Relaxed point defects in Y2TiO5 (Pnma)

Each is one defect in a periodic cell, named by the atoms that it adds and removes. Nearby atoms may have rearranged, and its site needn't be the most stable one. Unless it was free, the lattice is the bulk crystal's, which may come from another functional.

Ta in place of one Ti atom (O60TaTi11Y24, charge -1), loosely relaxed in r2SCAN:
96
Lattice="10.3412 0 0 0 11.0617 0 0 0 11.2422" pbc="T T T"
O 2.256 0.86 0.523
O 2.3 4.588 0.508
O 2.289 8.342 0.495
Y 3.732 2.767 0.619
Y 3.691 6.463 0.594
Y 3.882 10.098 0.75
O 5.103 0.922 1.189
O 5.071 4.595 1.174
O 5.124 8.273 1.198
O 7.91 0.919 1.322
Ti 8.537 2.765 1.334
O 7.892 4.606 1.308
Ti 8.544 6.443 1.336
O 7.925 8.29 1.326
Ti 8.554 10.135 1.373
O 10.271 2.755 1.758
O 10.276 6.441 1.762
O 10.271 10.14 1.839
Y 1.2 4.601 2.511
Y 1.196 8.293 2.522
Y 1.183 0.913 2.555
O 2.524 2.748 2.592
O 2.525 6.452 2.592
O 2.529 10.136 2.605
O 7.668 2.773 3.029
O 7.675 6.437 3.031
Y 6.366 0.928 3.126
Y 6.34 4.607 3.107
Y 6.371 8.277 3.131
O 7.662 10.136 3.053
O 5.102 2.757 3.909
O 5.104 6.45 3.917
O 5.101 10.132 3.871
O 2.723 0.912 4.333
Ti 3.365 2.757 4.3
O 2.739 4.601 4.327
Ti 3.365 6.453 4.303
O 2.732 8.292 4.333
Ti 3.369 10.129 4.307
O 10.271 4.599 4.421
O 10.27 0.925 4.45
O 10.279 8.292 4.451
Y 8.905 2.776 4.979
Y 8.925 6.441 4.977
Y 8.905 10.133 4.998
O 7.503 0.938 5.122
O 7.465 4.61 5.117
O 7.51 8.274 5.122
O 2.827 2.744 6.122
O 2.827 6.456 6.124
O 2.86 10.134 6.122
Y 1.375 0.914 6.262
Y 1.387 4.603 6.263
Y 1.385 8.294 6.304
O 0.038 2.776 6.76
O 0.047 6.425 6.762
O 0.033 10.148 6.78
O 7.57 2.782 6.909
O 7.595 6.44 6.909
O 7.492 10.135 6.87
Ti 6.959 0.911 6.967
Ti 6.917 4.616 6.953
Ti 6.969 8.291 6.967
O 5.212 0.947 7.358
O 5.181 4.607 7.368
O 5.222 8.241 7.354
Y 4.113 10.105 8.092
O 2.628 0.844 8.201
Y 3.934 2.76 8.157
O 2.614 4.585 8.191
Y 3.9 6.459 8.177
O 2.634 8.359 8.224
O 7.795 0.902 8.644
O 7.807 8.314 8.648
Y 9.093 2.801 8.695
O 7.731 4.619 8.663
Y 9.139 6.443 8.711
Y 9.356 10.124 8.876
O 10.322 1.116 9.406
O 0.025 8.148 9.375
O 0.023 4.608 9.465
Ta 1.751 0.656 9.918
O 2.397 2.737 9.944
Ti 1.763 4.616 9.904
O 2.407 6.424 9.941
Ti 1.748 8.542 9.912
O 2.908 10.141 9.995
O 5.219 2.756 10.067
O 5.224 6.459 10.074
O 5.43 10.119 10.057
Y 6.62 0.908 10.586
Y 6.558 4.613 10.609
Y 6.63 8.286 10.589
O 8.011 2.774 10.757
O 8.026 6.437 10.759
O 8.118 10.138 10.79

Ta in place of one Ti atom (O120TaTi23Y48, charge +1), relaxed in r2SCAN:
192
Lattice="-10.3412 -11.0617 0 10.3412 -11.0617 0 -10.3412 0 11.2422" pbc="T T T"
O 2.327 -17.514 0.489
O -8.015 -13.827 0.49
O 2.336 -13.818 0.485
O -8.013 -10.14 0.489
O 2.335 -10.14 0.531
O 2.336 -6.461 0.484
Y -6.577 -15.659 0.644
Y 3.764 -15.682 0.644
Y -6.575 -11.981 0.639
Y -6.576 -8.298 0.639
Y 3.814 -12.018 0.689
Y 3.813 -8.262 0.689
O -5.224 -17.512 1.191
O -5.229 -13.83 1.185
O 5.117 -13.83 1.191
O -5.228 -10.14 1.183
O 5.113 -10.14 1.189
O -5.229 -6.45 1.185
Ti -1.794 -19.357 1.335
O -2.428 -17.513 1.305
Ti -1.791 -15.669 1.335
O -2.424 -13.826 1.304
Ti -1.791 -11.982 1.331
O -2.427 -10.14 1.297
O 7.912 -10.14 1.306
Ti -1.791 -8.298 1.331
O -2.425 -6.454 1.303
Ti -1.791 -4.61 1.335
O -2.427 -2.767 1.306
Ti -1.794 -0.923 1.336
O -0.055 -19.356 1.726
O -0.053 -15.668 1.729
O -10.397 -11.985 1.727
O -0.048 -11.971 1.714
O -0.048 -8.308 1.714
O -0.053 -4.611 1.729
Y 1.197 -17.514 2.51
Y -9.145 -13.827 2.51
Y 1.195 -13.827 2.513
Y -9.143 -10.14 2.497
Y 1.195 -6.453 2.513
O -7.814 -15.673 2.586
O 2.527 -15.669 2.586
O -7.814 -11.986 2.582
O 2.523 -11.981 2.594
Y 1.184 -10.14 2.561
O -7.813 -8.294 2.582
O 2.523 -8.298 2.594
O -2.64 -19.356 3.041
O -2.639 -15.668 3.039
O -2.637 -11.981 3.035
O -2.637 -8.298 3.035
O -2.639 -4.612 3.039
O -2.64 -0.923 3.041
Y -3.965 -17.509 3.121
Y -3.969 -13.826 3.113
Y -3.97 -10.14 3.109
Y 6.377 -10.14 3.12
Y -3.969 -6.454 3.113
Y -3.965 -2.77 3.122
O -5.228 -19.357 3.882
O -5.226 -15.669 3.894
O -5.224 -11.984 3.889
O 5.113 -11.984 3.881
O -5.224 -8.295 3.889
O -5.226 -4.611 3.894
O -7.596 -17.513 4.322
Ti -6.963 -15.669 4.29
O -7.598 -13.826 4.319
O 2.745 -13.828 4.322
Ti -6.961 -11.986 4.28
Ti 3.378 -11.986 4.296
O -7.596 -10.14 4.307
O 2.742 -10.14 4.331
Ti -6.961 -8.294 4.281
Ti 3.378 -8.294 4.296
O -7.598 -6.454 4.319
Ti -6.963 -4.61 4.29
O -0.055 -17.521 4.447
O -10.397 -13.82 4.447
O -0.055 -13.826 4.437
O -10.4 -10.14 4.433
O -0.055 -6.454 4.437
O -0.061 -10.14 4.451
Y -1.4 -15.67 4.982
Y -11.75 -11.986 4.984
Y -1.408 -11.986 4.988
Y -11.75 -8.294 4.984
Y -1.408 -8.294 4.988
Y -1.4 -4.61 4.982
O -2.842 -17.51 5.13
O -2.839 -13.825 5.131
O -13.182 -10.139 5.133
O -2.841 -10.139 5.133
O -2.839 -6.453 5.131
O -2.842 -2.769 5.13
O -7.5 -19.356 6.117
O -7.502 -15.665 6.116
O -7.497 -11.979 6.112
O 2.841 -11.986 6.117
O -7.496 -8.301 6.112
O -7.502 -4.616 6.116
Y -8.942 -10.14 6.212
Y -8.936 -17.513 6.263
Y -8.936 -13.824 6.262
Y 1.405 -13.828 6.263
Y 1.405 -10.14 6.274
Y -8.936 -6.455 6.262
O -10.284 -15.666 6.809
O -10.286 -11.966 6.822
O 0.053 -11.985 6.808
O -10.286 -8.313 6.822
O 0.053 -8.294 6.808
O -10.284 -4.613 6.809
Ti -3.39 -17.503 6.948
O -2.744 -15.667 6.921
Ti -13.731 -13.837 6.948
O -13.102 -11.991 6.922
O -2.754 -11.984 6.926
Ti -13.73 -10.14 6.95
O -13.102 -8.289 6.922
O -2.754 -8.296 6.927
O -2.744 -4.612 6.921
Ti -3.376 -13.829 6.95
Ti -3.378 -10.14 6.952
Ti -3.376 -6.451 6.95
O -5.127 -17.505 7.339
O -5.12 -13.831 7.341
O -15.466 -10.139 7.34
O -5.122 -10.14 7.346
O -5.119 -6.448 7.341
O -5.127 -2.774 7.339
Y -6.37 -19.357 8.13
Y -6.372 -15.676 8.129
Y -16.711 -11.984 8.13
Y -6.327 -12.007 8.099
Y -6.326 -8.272 8.099
Y -6.372 -4.604 8.129
O -7.696 -21.201 8.21
O -7.702 -17.514 8.211
O -7.694 -13.813 8.224
O -7.701 -10.14 8.2
O -7.694 -6.467 8.224
O -7.702 -2.766 8.211
O -12.877 -10.14 8.648
Y -11.543 -15.679 8.733
O -12.883 -13.84 8.655
O -2.533 -13.826 8.656
Y -11.591 -12.01 8.718
Y -1.202 -11.981 8.735
O -2.534 -10.14 8.657
Y -11.592 -8.269 8.718
Y -1.202 -8.298 8.735
O -2.532 -6.453 8.656
O -12.883 -6.439 8.655
Y -11.543 -4.601 8.733
O -10.294 -17.522 9.517
O -10.289 -13.83 9.517
O 0.052 -10.14 9.511
O -10.289 -6.449 9.516
O -10.294 -2.758 9.517
O -10.365 -10.14 9.59
Ti -8.552 -21.201 9.909
O -7.917 -19.361 9.94
Ti -8.557 -17.532 9.91
O -7.929 -15.678 9.94
Ti -8.555 -13.87 9.913
O -18.257 -11.98 9.94
Ta -8.563 -10.14 9.934
Ti -8.555 -6.41 9.913
O -7.93 -4.601 9.94
Ti -8.557 -2.748 9.911
O -7.916 -11.976 9.952
O -7.917 -8.304 9.952
O -5.123 -15.667 10.061
O -15.456 -11.985 10.057
O -5.129 -11.985 10.062
O -15.456 -8.294 10.057
O -5.129 -8.294 10.062
O -5.123 -4.611 10.061
Y -14.112 -13.829 10.61
Y -3.758 -13.833 10.604
Y -14.112 -10.14 10.606
Y -3.761 -10.14 10.606
Y -14.112 -6.45 10.61
Y -3.758 -6.446 10.604
O -12.675 -11.987 10.748
O -12.676 -8.292 10.748
O -12.673 -15.671 10.752
O -2.338 -11.983 10.754
O -2.338 -8.297 10.753
O -12.673 -4.608 10.752

Ta in place of one Ti atom (O60TaTi11Y24, charge +1), loosely relaxed in HSE06:
96
Lattice="10.3412 0 0 0 11.0617 0 0 0 11.2422" pbc="T T T"
O 2.336 0.92 0.514
O 2.338 4.602 0.469
O 2.338 8.307 0.47
Y 3.768 6.453 0.639
Y 3.818 2.801 0.678
Y 3.819 10.108 0.678
O 5.118 0.921 1.177
O 5.121 4.612 1.18
O 5.122 8.296 1.18
O 7.913 0.923 1.302
Ti 8.547 2.766 1.336
O 7.919 4.61 1.308
Ti 8.55 6.452 1.339
O 7.921 8.297 1.308
Ti 8.546 10.142 1.336
O 10.276 2.755 1.716
O 10.276 6.45 1.728
O 10.276 10.155 1.716
Y 1.192 0.922 2.549
Y 1.201 4.611 2.512
Y 1.201 8.296 2.513
O 2.52 2.767 2.582
O 2.525 6.453 2.579
O 2.521 10.141 2.582
O 7.704 2.765 3.036
O 7.704 6.452 3.036
O 7.703 10.143 3.036
Y 6.386 0.923 3.111
Y 6.388 4.614 3.115
Y 6.389 8.293 3.115
O 5.098 2.768 3.864
O 5.102 6.45 3.884
O 5.098 10.141 3.865
O 2.744 0.923 4.306
Ti 3.378 2.771 4.275
O 2.747 4.61 4.309
Ti 3.377 6.452 4.279
O 2.749 8.297 4.309
Ti 3.377 10.137 4.276
O 10.284 0.921 4.445
O 10.292 4.602 4.449
O 10.292 8.306 4.45
Y 8.925 2.77 4.992
Y 8.945 6.452 4.982
Y 8.927 10.137 4.991
O 7.501 0.921 5.14
O 7.502 4.613 5.136
O 7.503 8.295 5.136
O 2.847 2.765 6.102
O 2.841 6.451 6.105
O 2.846 10.144 6.102
Y 1.405 0.922 6.208
Y 1.411 4.612 6.251
Y 1.414 8.296 6.25
O 0.05 2.751 6.812
O 0.054 6.452 6.801
O 0.051 10.157 6.812
O 7.569 2.774 6.928
Ti 6.96 4.623 6.946
O 7.599 6.453 6.92
Ti 6.959 8.285 6.946
O 7.571 10.133 6.927
Ti 6.958 0.922 6.95
O 5.23 0.92 7.34
O 5.231 4.622 7.335
O 5.231 8.288 7.335
Y 4.011 2.792 8.094
Y 3.964 6.454 8.12
Y 4.011 10.116 8.094
O 2.649 0.922 8.195
O 2.653 4.597 8.222
O 2.652 8.311 8.222
O 7.806 0.921 8.645
Y 9.082 2.792 8.71
O 7.802 4.622 8.651
Y 9.131 6.453 8.727
O 7.802 8.286 8.65
Y 9.083 10.115 8.71
O 0.066 4.61 9.509
O 0.067 8.301 9.509
O 10.337 0.92 9.563
Ta 1.789 0.923 9.922
O 2.423 2.754 9.938
Ti 1.787 4.636 9.903
O 2.401 6.453 9.93
Ti 1.787 8.272 9.903
O 2.427 10.153 9.939
O 5.209 2.773 10.061
O 5.207 6.452 10.062
O 5.21 10.135 10.061
Y 6.577 0.921 10.609
Y 6.584 4.623 10.613
Y 6.586 8.285 10.613
O 8.002 2.769 10.753
O 8.013 6.452 10.758
O 8.002 10.139 10.753

Ta in place of one Ti atom (O60TaTi11Y24, charge -1), loosely relaxed in HSE06:
96
Lattice="10.3412 0 0 0 11.0617 0 0 0 11.2422" pbc="T T T"
O 2.261 0.863 0.507
O 2.303 4.589 0.496
O 2.286 8.346 0.477
Y 3.74 2.773 0.608
Y 3.696 6.46 0.581
Y 3.882 10.098 0.735
O 5.109 0.915 1.189
O 5.087 4.595 1.173
O 5.126 8.281 1.199
O 7.912 0.918 1.333
Ti 8.533 2.764 1.344
O 7.893 4.605 1.318
Ti 8.542 6.442 1.347
O 7.929 8.29 1.336
Ti 8.554 10.135 1.382
O 10.255 2.755 1.752
O 10.262 6.437 1.757
O 10.259 10.145 1.842
Y 1.204 4.601 2.508
Y 1.202 8.294 2.517
Y 1.184 0.913 2.555
O 2.519 2.747 2.588
O 2.52 6.451 2.587
O 2.524 10.139 2.601
O 7.667 2.77 3.035
O 7.672 6.435 3.035
Y 6.373 0.927 3.129
Y 6.35 4.606 3.112
Y 6.379 8.276 3.135
O 7.658 10.137 3.054
O 5.085 2.755 3.909
O 5.087 6.447 3.914
O 5.087 10.135 3.874
O 2.721 0.914 4.321
Ti 3.361 2.757 4.291
O 2.737 4.6 4.317
Ti 3.361 6.451 4.293
O 2.735 8.292 4.32
Ti 3.366 10.13 4.296
O 10.273 0.922 4.449
O 10.277 4.599 4.422
O 10.285 8.292 4.452
Y 8.907 2.775 4.994
Y 8.928 6.44 4.988
Y 8.904 10.131 5.006
O 7.505 0.937 5.138
O 7.472 4.61 5.134
O 7.51 8.271 5.135
O 2.825 2.743 6.11
O 2.821 6.454 6.11
O 2.855 10.139 6.104
Y 1.371 0.913 6.244
Y 1.385 4.602 6.252
Y 1.385 8.296 6.29
O 0.033 2.775 6.765
O 0.045 6.421 6.761
O 0.029 10.152 6.774
O 7.573 2.777 6.926
O 7.6 6.442 6.922
O 7.489 10.132 6.874
Ti 6.96 0.906 6.978
Ti 6.93 4.615 6.967
Ti 6.968 8.291 6.977
O 5.223 0.94 7.358
O 5.206 4.61 7.364
O 5.232 8.249 7.351
Y 4.102 10.102 8.089
O 2.622 0.849 8.199
Y 3.934 2.765 8.152
O 2.619 4.587 8.188
Y 3.896 6.462 8.175
O 2.629 8.361 8.219
O 7.796 0.899 8.649
Y 9.095 2.789 8.707
O 7.752 4.617 8.668
Y 9.141 6.452 8.719
O 7.802 8.312 8.652
Y 9.346 10.119 8.874
O 10.324 1.096 9.414
O 0.023 8.161 9.36
O 0.041 4.61 9.473
Ta 1.754 0.664 9.909
O 2.404 2.742 9.936
Ti 1.77 4.616 9.895
O 2.416 6.413 9.932
Ti 1.734 8.557 9.897
O 2.902 10.15 9.987
O 5.212 2.754 10.066
O 5.221 6.459 10.073
O 5.431 10.121 10.065
Y 6.617 0.902 10.599
Y 6.558 4.613 10.616
Y 6.626 8.294 10.602
O 8.005 2.77 10.773
O 8.02 6.439 10.776
O 8.117 10.139 10.805

Ta in place of one Ti atom (O60TaTi11Y24, atomic moments summing to 0.9 μB), loosely relaxed in HSE06:
96
Lattice="10.3412 0 0 0 11.0617 0 0 0 11.2422" pbc="T T T"
O 2.328 0.941 0.53
O 2.337 4.578 0.491
Y 3.742 6.469 0.629
O 2.407 8.3 0.551
Y 3.818 2.799 0.679
Y 3.799 10.085 0.672
O 5.128 0.928 1.181
O 5.133 4.601 1.185
O 5.156 8.299 1.193
O 7.92 0.923 1.302
Ti 8.551 2.765 1.333
O 7.928 4.609 1.308
Ti 8.562 6.452 1.336
O 7.945 8.297 1.309
Ti 8.557 10.142 1.332
O 10.278 2.754 1.715
O 10.287 6.446 1.725
O 10.286 10.157 1.711
Y 1.198 0.927 2.547
Y 1.21 4.602 2.51
Y 1.237 8.295 2.496
O 2.527 2.763 2.594
O 2.526 6.433 2.601
O 2.523 10.158 2.603
O 7.705 2.764 3.032
O 7.707 6.45 3.029
O 7.708 10.145 3.029
Y 6.388 0.922 3.108
Y 6.39 4.612 3.112
Y 6.396 8.294 3.114
O 5.107 2.766 3.877
O 5.111 6.445 3.892
O 5.109 10.146 3.878
O 2.743 0.928 4.314
Ti 3.384 2.769 4.283
O 2.753 4.601 4.317
Ti 3.384 6.448 4.286
O 2.773 8.296 4.314
Ti 3.384 10.139 4.284
O 10.286 0.927 4.438
O 10.293 4.595 4.44
O 10.299 8.304 4.447
Y 8.924 2.77 4.99
Y 8.953 6.456 4.979
Y 8.937 10.131 4.986
O 7.504 0.922 5.136
O 7.506 4.612 5.131
O 7.511 8.295 5.124
O 2.845 2.761 6.102
O 2.83 6.436 6.098
O 2.837 10.158 6.097
Y 1.397 0.924 6.218
Y 1.407 4.605 6.254
Y 1.422 8.296 6.279
O 0.038 2.753 6.809
O 0.049 6.434 6.783
O 0.04 10.172 6.794
Ti 6.954 0.919 6.949
O 7.571 2.774 6.922
Ti 6.956 4.625 6.944
O 7.597 6.454 6.908
Ti 6.943 8.284 6.934
O 7.569 10.132 6.915
O 5.228 0.921 7.332
O 5.229 4.619 7.325
O 5.219 8.286 7.3
Y 4.009 2.792 8.094
Y 3.933 6.467 8.139
Y 3.983 10.094 8.107
O 2.642 0.934 8.184
O 2.646 4.58 8.205
O 2.676 8.306 8.167
O 7.796 0.926 8.642
O 7.793 4.62 8.647
O 7.74 8.286 8.643
Y 9.084 2.793 8.715
Y 9.13 6.473 8.72
Y 9.079 10.098 8.705
O 10.293 8.307 9.389
O 0.066 4.619 9.5
O 10.338 0.916 9.558
Ta 1.794 0.926 9.924
O 2.463 2.754 9.944
Ti 1.795 4.651 9.906
O 2.438 6.399 9.944
Ti 1.701 8.287 9.91
O 2.471 10.199 9.956
O 5.22 2.772 10.057
O 5.221 6.451 10.069
O 5.223 10.134 10.064
Y 6.576 0.92 10.609
Y 6.582 4.622 10.612
Y 6.581 8.287 10.617
O 8.008 2.769 10.755
O 8.012 6.449 10.762
O 8.001 10.142 10.758
